Relaxed surfaces of In3Se2Te2 (R-3m)

Miller indices refer to the conventional cell with roughly a = 4.1 Å, c = 39.0 Å. A slab's termination, or an adsorbate's site, needn't be the most stable one. Unless it was free, the lattice is the bulk crystal's, which may come from another functional.

A (0001) slab (In3Se2Te2), relaxed in r2SCAN+rVV10 with the first 3 atoms held:
7
Lattice="4.1489 0 0 -2.0745 3.5931 0 0 0 24.268" pbc="T T F"
Se 2.074 1.198 10.555
In 0 0 12.134
Se 0 2.395 13.713
Te 0 0 7.153
In 0 2.395 8.656
In 2.074 1.198 15.612
Te 0 0 17.115
